Relaxed structures from a DFT study of gaseous Ru(cod); name: (1,5-cyclooctadiene)ruthenium

They can include metastable forms and fragments. An ion may have rearranged or come apart. Learned potentials proposed many of the starting structures.

The neutral form of Ru(cod) (8 C, 12 H and 1 Ru atoms, singlet), relaxed in ωB97X-D3(BJ):
21
pbc="F F F"
Ru 0.299 -1.501 -1.207
C -1.496 0.711 -0.255
C -1.717 -0.47 0.71
C -0.593 -1.49 0.604
C 0.81 -1.176 0.736
C 1.306 0.243 1.022
C 1.613 0.996 -0.288
C 0.803 0.438 -1.449
C -0.634 0.291 -1.447
H -1.015 1.555 0.266
H -2.466 1.094 -0.609
H -2.654 -0.986 0.442
H -1.847 -0.115 1.75
H -0.886 -2.513 0.9
H 1.453 -1.981 1.13
H 0.549 0.784 1.614
H 2.207 0.206 1.654
H 2.678 0.866 -0.539
H 1.454 2.084 -0.167
H 1.267 0.6 -2.438
H -1.13 0.364 -2.429

The cation of Ru(cod) (8 C, 12 H and 1 Ru atoms, charge +1, doublet), relaxed in ωB97X-D3(BJ):
21
pbc="F F F"
Ru -0.354 -1.037 -1.626
C -0.907 1.395 0.087
C -1.818 0.266 0.603
C -1.309 -1.11 0.215
C 0.031 -1.551 0.361
C 1.141 -0.712 0.984
C 1.931 0.064 -0.086
C 1.075 0.428 -1.285
C -0.217 1.007 -1.215
H -0.147 1.667 0.832
H -1.505 2.302 -0.082
H -2.829 0.381 0.181
H -1.939 0.322 1.699
H -2.079 -1.894 0.146
H 0.186 -2.64 0.374
H 0.706 -0.033 1.73
H 1.822 -1.374 1.537
H 2.771 -0.55 -0.446
H 2.384 0.977 0.339
H 1.625 0.565 -2.23
H -0.566 1.529 -2.119

The anion of Ru(cod) (8 C, 12 H and 1 Ru atoms, charge -1, doublet), relaxed in ωB97X-D3(BJ):
21
pbc="F F F"
Ru 0.302 -1.533 -1.227
C -1.486 0.716 -0.249
C -1.713 -0.463 0.716
C -0.596 -1.49 0.591
C 0.808 -1.172 0.721
C 1.296 0.248 1.021
C 1.608 0.996 -0.289
C 0.807 0.419 -1.448
C -0.631 0.274 -1.44
H -1.003 1.56 0.273
H -2.456 1.104 -0.606
H -2.655 -0.972 0.447
H -1.837 -0.109 1.76
H -0.895 -2.507 0.9
H 1.455 -1.97 1.121
H 0.539 0.793 1.611
H 2.197 0.21 1.657
H 2.676 0.865 -0.533
H 1.446 2.089 -0.176
H 1.273 0.589 -2.434
H -1.136 0.351 -2.417
